Relaxed structures: Fm-3m ScSe(100) on Fm-3m Ir2P(100)

1 cell of ScSe(100) on 1 of Ir2P(100), with [01-1] along [011]; the film is strained by +1.4% and +1.4% in the plane and −0.2% along its normal. The learned potential PET-MAD placed the film on the substrate, for up to three pairs of terminations. DFT then relaxed up to 6 Å on each side of the interface, with the rest of the substrate held and the rest of the film rigid, and the same atoms of each slab alone.

The interface (10 Ir, 5 P, 5 Sc and 5 Se atoms), relaxed in r2SCAN+rVV10:
25
Lattice="3.911 0 0 0 3.911 0 0 0 40.32" pbc="T T F"
P 1.956 1.954 7.144
Ir 0.002 1.954 8.39
Ir 1.958 3.909 8.39
P 0.002 0 9.773
Ir 0.002 1.955 11.156
Ir 1.958 3.91 11.155
P 1.956 1.956 12.526
Ir 1.956 0 13.909
Ir 0 1.956 13.909
P 3.91 3.909 15.279
Ir 3.907 1.951 16.649
Ir 1.953 3.904 16.649
P 1.946 1.937 18.083
Ir 3.898 1.928 19.398
Ir 1.942 3.887 19.398
Sc 3.895 3.877 21.318
Se 1.94 1.912 22.44
Sc 1.941 1.895 25.022
Se 3.897 3.851 25.084
Se 1.941 1.896 27.789
Sc 3.897 3.852 27.789
Se 3.895 3.843 30.433
Sc 1.942 1.887 30.557
Sc 3.896 3.842 32.994
Se 1.941 1.886 33.328

The strained slab of Fm-3m ScSe(100) alone (5 Sc and 5 Se atoms), relaxed in r2SCAN+rVV10:
10
Lattice="3.911 0 0 0 3.911 0 0 0 25.6" pbc="T T F"
Se 1.948 1.862 7.213
Sc 3.903 3.817 7.609
Sc 1.948 1.863 10.002
Se 3.904 3.818 10.161
Se 1.949 1.869 12.804
Sc 3.905 3.825 12.804
Se 3.903 3.816 15.447
Sc 1.95 1.86 15.572
Sc 3.904 3.815 18.009
Se 1.949 1.859 18.343
